Relaxed structures from a DFT study of an adatom of F on free-standing monolayer h-BN

They can include metastable forms and reference structures, such as a clean host or a free molecule. Learned potentials proposed many of the starting structures, and made any amorphous part.

A slab (B81FN81, net moment 1 μB), relaxed in HSE06:
163
Lattice="22.4557 0 0 -11.2278 19.4472 0 0 0 16" pbc="T T F"
B 7.49 0.003 6.941
B 9.983 0.002 6.94
B 12.477 0.001 6.949
N 9.981 1.442 6.948
N -3.743 7.924 6.95
N -1.249 7.924 6.949
B -4.99 8.642 6.946
B -2.496 8.643 6.944
B -0.002 8.643 6.946
N -4.991 10.084 6.935
N -2.496 10.085 6.933
N -0.001 10.085 6.938
N 2.494 10.084 6.946
N 14.97 10.083 6.944
B -6.238 10.801 6.936
B -3.743 10.803 6.93
B -1.249 10.804 6.933
B 1.246 10.805 6.94
B 3.741 10.805 6.95
B 13.722 10.801 6.949
N -6.238 12.243 6.93
N -3.744 12.245 6.924
N -1.249 12.246 6.927
N 1.246 12.245 6.936
N 3.742 12.245 6.947
N 13.722 12.244 6.948
B -4.991 12.963 6.925
B -2.496 12.965 6.923
B -0.001 12.965 6.931
B 2.494 12.966 6.941
B 14.971 12.96 6.939
N -7.485 14.402 6.941
N -4.992 14.406 6.922
N -2.497 14.407 6.921
N -0.002 14.406 6.928
N 2.494 14.406 6.939
B -6.238 15.122 6.932
B -3.743 15.126 6.921
B -1.248 15.126 6.925
B 1.247 15.127 6.934
B 3.742 15.127 6.947
N -6.241 16.569 6.937
N -3.744 16.568 6.924
N -1.249 16.567 6.926
N 1.246 16.567 6.936
B -4.987 17.289 6.933
B -2.494 17.288 6.927
B 0 17.288 6.933
B 2.495 17.287 6.946
N -4.987 18.729 6.943
N -2.494 18.728 6.933
N 0 18.728 6.939
B 5.001 0.005 6.968
B 14.971 0.001 6.969
B 17.467 0.001 7.016
N 4.99 1.442 6.979
N 7.486 1.442 6.95
N 12.475 1.441 6.956
N 14.97 1.441 6.977
N 17.465 1.441 7.03
B 3.743 2.167 7.014
B 6.241 2.165 6.965
B 8.735 2.163 6.952
B 11.23 2.162 6.955
B 13.725 2.161 6.968
B 16.22 2.16 7
N -1.249 3.604 7.041
N 1.245 3.601 7.025
N 3.743 3.603 6.996
N 6.238 3.603 6.968
N 8.733 3.603 6.959
N 11.228 3.602 6.961
N 13.723 3.602 6.971
N 16.218 3.602 6.994
N 18.712 3.602 7.029
B -2.495 4.32 7.014
B -0.006 4.322 7.017
B 2.49 4.321 6.994
B 4.989 4.324 6.976
B 7.486 4.324 6.964
B 9.982 4.323 6.962
B 12.477 4.322 6.966
B 14.972 4.321 6.978
B 17.467 4.32 6.999
N -2.496 5.763 6.978
N -0.002 5.764 6.977
N 2.493 5.761 6.969
N 4.989 5.763 6.967
N 7.485 5.763 6.966
N 9.98 5.763 6.966
N 12.475 5.763 6.967
N 14.97 5.762 6.97
N 17.465 5.762 6.975
B -3.743 6.481 6.967
B -1.249 6.482 6.967
B 1.244 6.482 6.965
B 3.74 6.482 6.964
B 6.237 6.484 6.965
B 8.733 6.483 6.967
B 11.228 6.482 6.966
B 13.724 6.482 6.965
B 16.219 6.481 6.966
N 1.246 7.924 6.951
N 3.741 7.923 6.957
N 6.237 7.924 6.963
N 8.732 7.924 6.967
N 11.227 7.923 6.965
N 13.722 7.923 6.959
N 16.217 7.923 6.953
B 2.493 8.644 6.951
B 4.989 8.644 6.959
B 7.484 8.644 6.965
B 9.98 8.643 6.966
B 12.475 8.642 6.961
B 14.971 8.641 6.952
N 4.989 10.084 6.956
N 7.484 10.085 6.963
N 9.979 10.084 6.965
N 12.475 10.084 6.957
B 6.237 10.805 6.959
B 8.731 10.805 6.965
B 11.227 10.803 6.963
N 6.237 12.246 6.957
N 8.732 12.245 6.967
N 11.227 12.245 6.967
B 4.989 12.966 6.952
B 7.484 12.967 6.964
B 9.978 12.965 6.976
B 12.474 12.96 6.963
N 4.989 14.406 6.952
N 7.485 14.408 6.969
N 9.979 14.405 6.996
N 12.474 14.405 6.979
B 6.236 15.129 6.966
B 8.731 15.131 6.995
B 11.223 15.122 7.015
B 13.724 15.114 6.967
N -8.733 16.56 6.981
N 3.741 16.567 6.951
N 6.235 16.567 6.978
N 8.732 16.569 7.028
B -7.482 17.285 6.967
B 4.989 17.288 6.969
B 7.482 17.292 7.019
N -7.48 18.731 6.982
N 2.494 18.728 6.952
N 4.989 18.727 6.979
N 7.482 18.727 7.043
B 2.526 0.022 7.059
N 2.496 1.441 7.072
N 19.958 1.442 7.149
B -1.241 2.159 7.148
B 1.219 2.162 7.122
B 18.717 2.158 7.07
N 11.228 16.566 7.074
B 12.473 17.25 7.059
B 9.965 17.311 7.125
N -0.003 1.456 7.247
N -9.967 18.72 7.151
B 8.737 19.443 7.151
N 9.964 18.722 7.254
B 22.439 0.011 7.673
F -11.028 19.336 9.079

A slab (B81FN81, charge -1), relaxed in r2SCAN+rVV10:
163
Lattice="22.4948 0 0 -11.2474 19.4811 0 0 0 16" pbc="T T F"
N -2.499 10.102 6.838
N 0 10.102 6.833
N 2.499 10.102 6.839
B -3.749 10.823 6.84
B -1.249 10.823 6.827
B 1.25 10.823 6.828
B 3.749 10.823 6.842
N -3.748 12.266 6.831
N -1.249 12.266 6.815
N 1.25 12.266 6.816
N 3.749 12.266 6.835
B -2.499 12.988 6.822
B 0 12.987 6.814
B 2.5 12.988 6.825
N -2.498 14.43 6.824
N 0 14.43 6.813
N 2.499 14.43 6.828
B -3.75 15.153 6.846
B -1.25 15.152 6.821
B 1.25 15.152 6.824
N -1.249 16.594 6.831
N 1.249 16.594 6.834
B 0 17.316 6.838
B 7.494 -0.002 6.902
B 9.996 -0.001 6.865
B 12.499 -0.001 6.868
B 15.001 -0.002 6.912
N 7.497 1.442 6.916
N 9.997 1.442 6.877
N 12.498 1.442 6.881
N 14.998 1.442 6.925
B 8.744 2.162 6.897
B 11.248 2.163 6.881
B 13.751 2.162 6.903
N 6.247 3.607 6.947
N 8.747 3.607 6.9
N 11.248 3.607 6.886
N 13.748 3.607 6.905
B 7.494 4.326 6.916
B 9.996 4.328 6.891
B 12.499 4.328 6.893
B 15.002 4.326 6.922
N -2.498 5.774 6.945
N 0 5.776 6.95
N 2.499 5.774 6.941
N 4.998 5.772 6.924
N 7.497 5.772 6.902
N 9.998 5.772 6.889
N 12.498 5.772 6.89
N 14.998 5.772 6.906
N 17.498 5.772 6.928
B -3.745 6.491 6.917
B -1.248 6.491 6.923
B 1.248 6.491 6.922
B 3.745 6.491 6.914
B 6.245 6.492 6.901
B 8.746 6.493 6.89
B 11.248 6.494 6.887
B 13.749 6.493 6.893
B 16.25 6.492 6.905
N -3.748 7.937 6.88
N -1.249 7.939 6.877
N 1.25 7.939 6.876
N 3.749 7.937 6.878
N 6.248 7.937 6.88
N 8.748 7.937 6.884
N 11.248 7.937 6.886
N 13.748 7.937 6.884
N 16.247 7.937 6.882
B -4.997 8.658 6.871
B -2.498 8.657 6.864
B 0 8.657 6.861
B 2.498 8.657 6.863
B 4.997 8.658 6.87
B 7.497 8.659 6.879
B 9.997 8.661 6.887
B 12.498 8.661 6.887
B 14.998 8.659 6.879
N -4.998 10.102 6.853
N 4.998 10.102 6.854
N 7.498 10.102 6.875
N 9.998 10.103 6.894
N 12.497 10.103 6.893
N 14.997 10.102 6.874
B -6.248 10.825 6.863
B 6.248 10.825 6.865
B 8.748 10.827 6.892
B 11.248 10.829 6.906
B 13.747 10.827 6.89
N -6.247 12.266 6.865
N 6.248 12.266 6.869
N 8.748 12.268 6.91
N 11.248 12.268 6.934
N 13.747 12.268 6.907
B -7.499 12.992 6.896
B -4.999 12.989 6.851
B 4.999 12.989 6.856
B 7.499 12.992 6.901
B 9.999 12.997 6.947
B 12.497 12.997 6.945
N -7.496 14.431 6.919
N -4.997 14.43 6.859
N 4.997 14.43 6.866
N 7.497 14.431 6.926
B -6.25 15.155 6.901
B 3.75 15.153 6.853
B 6.25 15.155 6.909
N -6.245 16.593 6.926
N -3.747 16.594 6.86
N 3.748 16.594 6.869
N 6.246 16.593 6.936
B -5.002 17.317 6.903
B -2.501 17.316 6.852
B 2.501 17.316 6.858
B 5.002 17.316 6.913
N -4.998 18.758 6.925
N -2.499 18.759 6.868
N 0 18.759 6.852
N 2.499 18.759 6.875
N 4.998 18.758 6.936
N 4.998 1.442 7.008
N 17.497 1.442 7.019
B 6.24 2.16 6.957
B 16.255 2.16 6.966
N 3.748 3.607 7.015
N 16.248 3.607 6.955
N 18.748 3.607 7.023
B -2.492 4.324 7.008
B 0 4.324 7.022
B 2.492 4.324 7.003
B 4.991 4.324 6.962
B 17.504 4.324 6.969
N 9.997 14.432 6.998
N 12.498 14.432 6.995
B -8.749 15.162 6.981
B 8.749 15.161 6.987
N -8.744 16.593 7.03
N 8.744 16.593 7.037
B -7.502 17.319 6.999
B 7.503 17.319 7.009
N -7.494 18.757 7.036
N 7.495 18.757 7.046
B -6.257 19.478 6.99
B 6.257 19.478 7.001
B 3.734 2.156 7.069
B 18.761 2.156 7.077
N -1.249 3.612 7.056
N 1.25 3.612 7.053
B 11.248 15.17 7.054
N 2.5 1.443 7.173
N 19.995 1.443 7.181
B -1.23 2.156 7.186
B 1.23 2.155 7.182
N 11.248 16.595 7.161
B -9.995 17.338 7.166
B 9.996 17.338 7.17
B -8.765 19.468 7.172
B 8.766 19.468 7.18
N 0 1.464 7.294
N -9.979 18.749 7.281
N 9.98 18.749 7.286
B -11.246 19.479 7.747
F -11.244 19.471 9.187

A slab (B81FN81, charge -1), relaxed in HSE06:
163
Lattice="22.4557 0 0 -11.2278 19.4472 0 0 0 16" pbc="T T F"
N -1.247 12.245 6.848
N 1.247 12.245 6.847
B 0 12.965 6.847
N 0 14.405 6.849
B 9.979 -0.001 6.884
B 12.477 -0.001 6.882
N 7.484 1.439 6.918
N 9.98 1.44 6.892
N 12.476 1.44 6.89
N 14.972 1.439 6.914
B 6.229 2.156 6.947
B 8.729 2.158 6.905
B 11.228 2.159 6.893
B 13.727 2.158 6.902
B 16.227 2.156 6.943
N 6.236 3.6 6.937
N 8.732 3.601 6.907
N 11.228 3.601 6.897
N 13.724 3.601 6.905
N 16.22 3.6 6.934
B 4.982 4.316 6.945
B 7.48 4.319 6.916
B 9.979 4.32 6.901
B 12.477 4.32 6.9
B 14.975 4.319 6.914
B 17.474 4.316 6.942
N -2.494 5.764 6.917
N 0 5.766 6.92
N 2.494 5.764 6.918
N 4.989 5.762 6.914
N 7.484 5.762 6.906
N 9.98 5.762 6.901
N 12.476 5.762 6.9
N 14.972 5.762 6.905
N 17.467 5.762 6.913
B -3.739 6.479 6.903
B -1.246 6.48 6.903
B 1.246 6.48 6.904
B 3.739 6.479 6.904
B 6.234 6.48 6.903
B 8.731 6.482 6.901
B 11.228 6.482 6.9
B 13.725 6.482 6.9
B 16.222 6.48 6.902
N -3.742 7.924 6.881
N -1.247 7.925 6.875
N 1.247 7.925 6.875
N 3.742 7.924 6.881
N 6.237 7.923 6.889
N 8.732 7.923 6.898
N 11.228 7.923 6.902
N 13.724 7.923 6.898
N 16.219 7.923 6.89
B -4.988 8.643 6.881
B -2.494 8.642 6.871
B 0 8.642 6.867
B 2.494 8.642 6.87
B 4.989 8.643 6.88
B 7.484 8.644 6.892
B 9.98 8.645 6.903
B 12.476 8.645 6.903
B 14.972 8.644 6.893
N -4.989 10.084 6.874
N -2.495 10.085 6.859
N 0 10.085 6.853
N 2.495 10.085 6.857
N 4.99 10.084 6.872
N 7.485 10.084 6.892
N 9.98 10.085 6.91
N 12.476 10.085 6.91
N 14.971 10.084 6.893
B -6.237 10.806 6.885
B -3.742 10.804 6.864
B -1.247 10.804 6.852
B 1.247 10.804 6.851
B 3.742 10.804 6.862
B 6.237 10.806 6.882
B 8.733 10.808 6.907
B 11.228 10.81 6.921
B 13.723 10.808 6.908
N -6.237 12.245 6.888
N -3.742 12.244 6.862
N 3.742 12.244 6.859
N 6.237 12.245 6.885
N 8.733 12.246 6.92
N 11.228 12.246 6.944
N 13.723 12.246 6.922
B -7.486 12.97 6.913
B -4.99 12.966 6.877
B -2.495 12.965 6.855
B 2.495 12.965 6.853
B 4.991 12.966 6.874
B 7.486 12.97 6.91
N -7.483 14.405 6.929
N -4.988 14.404 6.883
N -2.494 14.405 6.858
N 2.494 14.405 6.855
N 4.988 14.404 6.879
N 7.484 14.405 6.926
B -6.239 15.128 6.914
B -3.743 15.126 6.874
B -1.248 15.125 6.855
B 1.248 15.125 6.854
B 3.744 15.126 6.87
B 6.239 15.128 6.91
N -6.234 16.564 6.931
N -3.741 16.565 6.883
N -1.247 16.565 6.862
N 1.247 16.565 6.86
N 3.741 16.565 6.878
N 6.235 16.564 6.926
B -4.993 17.286 6.912
B -2.496 17.286 6.877
B 0 17.286 6.865
B 2.497 17.286 6.873
B 4.993 17.286 6.908
N -4.989 18.725 6.926
N -2.495 18.726 6.887
N 0 18.726 6.874
N 2.495 18.726 6.883
N 4.989 18.725 6.921
B -3.747 19.445 6.91
B 3.747 19.445 6.906
N 4.989 1.439 6.987
N 17.467 1.439 6.983
B 3.727 2.152 7.036
B 18.729 2.152 7.033
N -1.247 3.605 7.007
N 1.247 3.605 7.008
N 3.741 3.601 6.984
N 18.715 3.601 6.981
B -2.487 4.316 6.968
B 0 4.316 6.98
B 2.488 4.316 6.97
B 9.981 12.974 6.952
B 12.475 12.974 6.953
N 9.98 14.407 6.992
N 12.476 14.407 6.993
B -8.734 15.135 6.979
B 8.734 15.135 6.977
B 11.228 15.143 7.043
N -8.729 16.564 7.018
N 8.729 16.564 7.015
B -7.49 17.289 6.99
B 7.49 17.289 6.986
N -7.482 18.724 7.015
N 7.482 18.724 7.011
B -6.246 19.444 6.975
B 6.247 19.444 6.971
N 2.495 1.441 7.133
N 19.961 1.44 7.13
B -1.228 2.152 7.137
B 1.228 2.152 7.139
N 11.228 16.566 7.139
B -9.978 17.308 7.146
B 9.978 17.308 7.144
B -8.751 19.435 7.142
B 8.751 19.435 7.14
N 0 1.461 7.253
N -9.962 18.717 7.257
N 9.962 18.717 7.256
B 0 0.001 7.717
F -0.001 0.002 9.153

A slab (B81FN81, charge -2, net moment 1 μB), relaxed in r2SCAN+rVV10:
163
Lattice="22.4948 0 0 -11.2474 19.4811 0 0 0 16" pbc="T T F"
B 9.998 -0.002 6.892
N 4.998 1.442 6.935
N 7.498 1.442 6.904
N 9.998 1.442 6.895
N 12.498 1.442 6.905
N 14.999 1.442 6.936
B 3.742 2.159 6.945
B 6.244 2.162 6.914
B 8.747 2.163 6.898
B 11.249 2.163 6.899
B 13.752 2.162 6.915
B 16.254 2.159 6.946
N -1.249 3.611 6.926
N 1.249 3.609 6.924
N 3.748 3.607 6.916
N 6.248 3.607 6.904
N 8.748 3.607 6.897
N 11.248 3.607 6.898
N 13.748 3.607 6.906
N 16.248 3.607 6.918
N 18.747 3.609 6.925
B -2.498 4.327 6.912
B -0.001 4.327 6.911
B 2.496 4.326 6.91
B 4.996 4.327 6.904
B 7.497 4.328 6.899
B 9.998 4.329 6.897
B 12.499 4.328 6.899
B 15 4.327 6.905
B 17.5 4.326 6.911
N -2.499 5.774 6.886
N 0 5.774 6.886
N 2.499 5.773 6.889
N 4.998 5.772 6.892
N 7.498 5.772 6.896
N 9.998 5.772 6.898
N 12.498 5.772 6.896
N 14.998 5.772 6.893
N 17.497 5.773 6.89
B -3.748 6.493 6.882
B -1.249 6.493 6.879
B 1.249 6.493 6.881
B 3.748 6.493 6.886
B 6.248 6.494 6.893
B 8.748 6.495 6.899
B 11.248 6.495 6.9
B 13.748 6.494 6.894
B 16.248 6.493 6.888
N -3.748 7.937 6.871
N -1.249 7.938 6.867
N 1.25 7.937 6.87
N 3.749 7.937 6.879
N 6.248 7.937 6.893
N 8.748 7.938 6.906
N 11.248 7.938 6.907
N 13.748 7.937 6.894
N 16.247 7.937 6.88
B -4.998 8.658 6.874
B -2.499 8.658 6.866
B 0 8.658 6.866
B 2.499 8.658 6.873
B 4.999 8.66 6.887
B 7.499 8.662 6.905
B 9.998 8.663 6.917
B 12.498 8.662 6.906
B 14.997 8.66 6.888
N -4.998 10.101 6.871
N -2.499 10.101 6.861
N 0 10.101 6.861
N 2.499 10.101 6.87
N 4.998 10.101 6.889
N 7.498 10.103 6.918
N 9.998 10.103 6.938
N 12.498 10.103 6.919
N 14.998 10.101 6.891
B -6.248 10.824 6.882
B -3.749 10.823 6.866
B -1.249 10.823 6.86
B 1.25 10.823 6.865
B 3.75 10.824 6.881
B 6.249 10.827 6.91
B 8.749 10.832 6.947
B 11.247 10.832 6.948
B 13.747 10.827 6.912
N -6.246 12.265 6.887
N -3.748 12.265 6.867
N -1.249 12.265 6.861
N 1.249 12.265 6.866
N 3.748 12.265 6.885
N 6.247 12.265 6.923
N 13.749 12.265 6.926
B -7.499 12.99 6.912
B -4.999 12.987 6.879
B -2.499 12.987 6.865
B 0.001 12.987 6.865
B 2.5 12.987 6.878
B 5 12.99 6.91
N -7.495 14.428 6.927
N -4.997 14.429 6.886
N -2.498 14.429 6.87
N 0 14.429 6.869
N 2.498 14.429 6.885
N 4.996 14.428 6.925
B -6.251 15.151 6.911
B -3.75 15.151 6.881
B -1.249 15.151 6.872
B 1.251 15.151 6.88
B 3.752 15.151 6.91
N -6.247 16.593 6.924
N -3.748 16.594 6.889
N -1.249 16.594 6.878
N 1.25 16.594 6.888
N 3.748 16.593 6.922
B -5.002 17.314 6.909
B -2.5 17.315 6.886
B 0.002 17.315 6.886
B 2.504 17.314 6.909
N -5 18.758 6.916
N -2.499 18.759 6.891
N 0.001 18.759 6.892
N 2.501 18.758 6.916
B -6.256 19.477 6.944
B -3.752 19.479 6.903
B 1.254 19.479 6.904
B 3.758 19.477 6.945
N 0 1.447 7.007
N 2.498 1.442 6.983
N 17.498 1.442 6.986
N 19.996 1.447 7.008
B 1.243 2.159 6.971
B 18.753 2.159 6.972
B 21.245 2.16 6.982
N 8.748 12.268 6.985
N 11.248 12.268 6.987
B 7.5 12.996 6.971
B 9.998 13.005 7.036
B 12.496 12.996 6.973
N 7.495 14.428 7.007
N 12.501 14.428 7.009
B 6.253 15.154 6.981
B 13.743 15.154 6.983
N -8.744 16.592 7.008
N 6.245 16.592 7.007
B -7.506 17.313 6.971
B 5.008 17.313 6.97
N -7.499 18.758 6.983
N 5.001 18.758 6.984
B -8.763 19.472 7.033
B 6.264 19.472 7.035
N 9.998 14.43 7.129
B 8.746 15.173 7.133
B 11.25 15.173 7.133
B 7.516 17.304 7.132
B 12.48 17.304 7.132
N -9.998 18.759 7.127
N 7.499 18.759 7.128
B 8.768 19.472 7.133
B 11.228 19.472 7.132
N 8.731 16.585 7.239
N 11.265 16.585 7.239
N 9.998 18.78 7.239
B 9.998 17.317 7.698
F 9.998 17.317 9.14

A slab (B81FN81, charge +1, net moment 2 μB), relaxed in rev-vdW-DF2:
163
Lattice="22.5838 0 0 -11.2919 19.5581 0 0 0 16" pbc="T T F"
B 7.528 0 6.931
B 10.038 0.001 6.921
B 12.546 0.001 6.924
B 15.056 0 6.939
N 7.527 1.449 6.936
N 10.037 1.449 6.926
N 12.547 1.449 6.93
N 15.056 1.449 6.946
B 8.783 2.173 6.931
B 11.292 2.173 6.93
B 13.801 2.173 6.939
N 6.273 3.622 6.946
N 8.782 3.622 6.933
N 11.292 3.622 6.934
N 13.801 3.622 6.942
B 7.528 4.346 6.937
B 10.037 4.346 6.934
B 12.546 4.346 6.938
B 15.056 4.347 6.948
N -2.51 5.795 6.945
N 0 5.794 6.943
N 2.51 5.795 6.936
N 5.019 5.795 6.933
N 7.528 5.795 6.932
N 10.037 5.795 6.934
N 12.547 5.795 6.939
N 15.056 5.795 6.944
N 17.565 5.795 6.947
B -3.764 6.52 6.94
B -1.256 6.519 6.934
B 1.256 6.519 6.93
B 3.764 6.52 6.929
B 6.274 6.52 6.929
B 8.783 6.52 6.932
B 11.292 6.519 6.937
B 13.801 6.52 6.941
B 16.31 6.52 6.942
N -3.764 7.968 6.928
N -1.255 7.967 6.919
N 1.255 7.967 6.915
N 3.764 7.968 6.917
N 6.273 7.968 6.922
N 8.783 7.968 6.931
N 11.292 7.968 6.938
N 13.801 7.968 6.939
N 16.31 7.968 6.935
B -5.019 8.693 6.928
B -2.51 8.693 6.919
B 0 8.692 6.913
B 2.51 8.693 6.912
B 5.019 8.693 6.917
B 7.528 8.693 6.926
B 10.037 8.692 6.935
B 12.547 8.692 6.939
B 15.056 8.693 6.936
N -5.019 10.141 6.922
N -2.509 10.141 6.912
N 0 10.14 6.906
N 2.51 10.141 6.906
N 5.019 10.141 6.913
N 7.528 10.141 6.925
N 10.037 10.142 6.938
N 12.546 10.142 6.941
N 15.056 10.141 6.934
B -6.274 10.865 6.927
B -3.764 10.866 6.916
B -1.255 10.865 6.907
B 1.255 10.865 6.904
B 3.764 10.866 6.909
B 6.274 10.865 6.92
B 8.783 10.865 6.935
B 11.292 10.865 6.945
B 13.801 10.865 6.94
N -6.274 12.314 6.927
N -3.764 12.314 6.912
N -1.255 12.314 6.904
N 1.255 12.314 6.903
N 3.764 12.315 6.908
N 6.274 12.314 6.921
N 8.783 12.315 6.941
N 13.801 12.315 6.945
B -7.528 13.038 6.939
B -5.019 13.038 6.919
B -2.51 13.039 6.908
B 0 13.039 6.903
B 2.51 13.039 6.905
B 5.019 13.038 6.915
B 7.528 13.038 6.935
N -7.528 14.487 6.944
N -5.02 14.488 6.919
N -2.51 14.488 6.907
N 0 14.488 6.904
N 2.51 14.488 6.907
N 5.02 14.488 6.919
N 7.528 14.487 6.944
B -6.274 15.211 6.934
B -3.764 15.212 6.914
B -1.255 15.213 6.906
B 1.255 15.213 6.907
B 3.764 15.212 6.915
B 6.274 15.211 6.935
N -6.275 16.661 6.943
N -3.765 16.661 6.917
N -1.255 16.661 6.909
N 1.255 16.661 6.911
N 3.765 16.661 6.92
N 6.275 16.662 6.947
B -5.018 17.386 6.931
B -2.509 17.386 6.915
B 0 17.386 6.912
B 2.509 17.386 6.918
B 5.018 17.386 6.937
N -5.019 18.834 6.938
N -2.509 18.834 6.92
N 0 18.834 6.917
N 2.51 18.834 6.925
N 5.019 18.834 6.946
B 5.019 0 6.968
B 17.565 0 6.978
N 5.018 1.449 6.977
N 17.566 1.449 6.989
B 3.76 2.171 7.012
B 6.273 2.173 6.951
B 16.311 2.173 6.963
B 18.824 2.171 7.023
N -1.256 3.622 7
N 1.256 3.622 6.995
N 3.764 3.621 6.976
N 16.311 3.622 6.959
N 18.82 3.622 6.988
B -2.509 4.346 6.976
B 0 4.346 6.982
B 2.509 4.346 6.967
B 5.019 4.346 6.951
B 17.565 4.346 6.964
N 11.292 12.315 6.956
B 10.037 13.039 6.96
B 12.546 13.039 6.961
N 10.038 14.488 6.985
N 12.546 14.488 6.985
B -8.783 15.212 6.974
B 8.783 15.212 6.975
B 11.292 15.216 7.02
N -8.783 16.66 6.999
N 8.783 16.66 7.002
B -7.528 17.385 6.982
B 7.528 17.385 6.986
N -7.527 18.835 6.996
N 7.527 18.835 7.003
N 2.51 1.449 7.081
N 20.074 1.449 7.089
B -1.247 2.172 7.095
B 1.248 2.172 7.091
N 11.292 16.66 7.087
B -10.035 17.392 7.094
B 10.035 17.392 7.096
B -8.787 19.553 7.091
B 8.787 19.553 7.097
N 0 1.464 7.198
N -10.024 18.826 7.198
N 10.024 18.826 7.201
B 0.001 0.001 7.665
F 0.003 0.002 9.097

A slab (B81FN81, net moment 1 μB), relaxed in rev-vdW-DF2:
163
Lattice="22.5838 0 0 -11.2919 19.5581 0 0 0 16" pbc="T T F"
B 7.527 0 6.916
B 10.037 0 6.893
B 12.547 0 6.896
B 15.058 0 6.922
N 7.528 1.449 6.922
N 10.038 1.449 6.899
N 12.547 1.449 6.902
N 15.057 1.449 6.928
B 6.271 2.172 6.948
B 8.782 2.173 6.91
B 11.292 2.173 6.901
B 13.803 2.173 6.914
N 6.273 3.621 6.94
N 8.783 3.622 6.911
N 11.292 3.622 6.903
N 13.802 3.622 6.915
N 16.312 3.621 6.945
B 5.017 4.345 6.949
B 7.527 4.345 6.92
B 10.037 4.346 6.905
B 12.548 4.346 6.907
B 15.058 4.345 6.924
N -2.509 5.795 6.938
N 0.001 5.795 6.942
N 2.51 5.795 6.935
N 5.019 5.794 6.924
N 7.528 5.795 6.911
N 10.038 5.795 6.904
N 12.547 5.795 6.906
N 15.057 5.795 6.915
N 17.566 5.794 6.928
B -3.763 6.518 6.922
B -1.254 6.518 6.925
B 1.256 6.518 6.925
B 3.764 6.518 6.92
B 6.273 6.519 6.911
B 8.783 6.519 6.905
B 11.292 6.519 6.904
B 13.802 6.519 6.907
B 16.312 6.519 6.914
N -3.763 7.968 6.901
N -1.254 7.968 6.899
N 1.255 7.968 6.899
N 3.764 7.968 6.9
N 6.274 7.968 6.901
N 8.783 7.968 6.903
N 11.292 7.968 6.905
N 13.802 7.968 6.904
N 16.311 7.968 6.902
B -5.018 8.692 6.896
B -2.509 8.692 6.892
B 0.001 8.692 6.891
B 2.51 8.692 6.892
B 5.019 8.692 6.896
B 7.528 8.693 6.901
B 10.038 8.693 6.906
B 12.547 8.693 6.906
B 15.057 8.693 6.901
N -5.018 10.141 6.887
N -2.509 10.141 6.879
N 0.001 10.141 6.877
N 2.51 10.141 6.88
N 5.019 10.141 6.889
N 7.529 10.141 6.901
N 10.038 10.142 6.912
N 12.547 10.142 6.912
N 15.056 10.141 6.9
B -6.273 10.866 6.894
B -3.764 10.865 6.88
B -1.254 10.865 6.874
B 1.255 10.865 6.875
B 3.765 10.865 6.883
B 6.274 10.866 6.896
B 8.783 10.867 6.912
B 11.292 10.867 6.921
B 13.802 10.867 6.911
N -6.273 12.314 6.896
N -3.764 12.314 6.877
N -1.254 12.314 6.868
N 1.255 12.314 6.869
N 3.765 12.314 6.881
N 6.274 12.314 6.901
N 8.783 12.315 6.926
N 11.292 12.315 6.941
N 13.801 12.315 6.923
B -7.528 13.04 6.917
B -5.018 13.039 6.888
B -2.509 13.039 6.872
B 0.001 13.039 6.868
B 2.51 13.039 6.875
B 5.02 13.039 6.893
B 7.529 13.04 6.921
B 12.547 13.041 6.949
N -7.527 14.487 6.931
N -5.018 14.488 6.893
N -2.509 14.488 6.873
N 0.001 14.487 6.868
N 2.51 14.488 6.877
N 5.02 14.488 6.9
N 7.529 14.487 6.937
B -6.274 15.212 6.919
B -3.764 15.212 6.886
B -1.254 15.212 6.872
B 1.255 15.212 6.874
B 3.765 15.212 6.891
B 6.275 15.212 6.925
N -6.273 16.661 6.936
N -3.764 16.661 6.893
N -1.254 16.661 6.877
N 1.255 16.661 6.879
N 3.765 16.661 6.9
N 6.274 16.661 6.943
B -5.019 17.386 6.919
B -2.509 17.385 6.888
B 0.001 17.385 6.881
B 2.51 17.385 6.893
B 5.02 17.386 6.926
N -5.018 18.834 6.931
N -2.509 18.834 6.896
N 0.001 18.834 6.887
N 2.51 18.834 6.901
N 5.019 18.834 6.938
B 5.017 -0.001 6.973
B 17.568 -0.001 6.98
N 5.018 1.448 6.984
N 17.567 1.448 6.991
B 3.758 2.169 7.028
B 16.314 2.172 6.954
B 18.827 2.169 7.033
N -1.255 3.623 7.014
N 1.256 3.623 7.014
N 3.764 3.621 6.986
N 18.821 3.621 6.99
B -2.507 4.344 6.98
B 0.001 4.345 6.992
B 2.508 4.344 6.977
B 17.568 4.344 6.954
B 10.038 13.041 6.951
N 10.038 14.488 6.988
N 12.547 14.488 6.985
B -8.783 15.214 6.974
B 8.784 15.214 6.978
B 11.292 15.219 7.029
N -8.781 16.66 7.009
N 8.782 16.66 7.014
B -7.529 17.386 6.987
B 7.53 17.386 6.993
N -7.526 18.834 7.009
N 7.527 18.834 7.015
N 2.51 1.449 7.11
N 20.075 1.449 7.113
B -1.244 2.17 7.121
B 1.245 2.17 7.12
N 11.293 16.66 7.111
B -10.034 17.395 7.118
B 10.035 17.395 7.12
B -8.79 19.551 7.118
B 8.791 19.551 7.121
N 0.001 1.465 7.229
N -10.022 18.825 7.227
N 10.024 18.825 7.229
B 0.001 0 7.691
F 0.003 -0.001 9.132
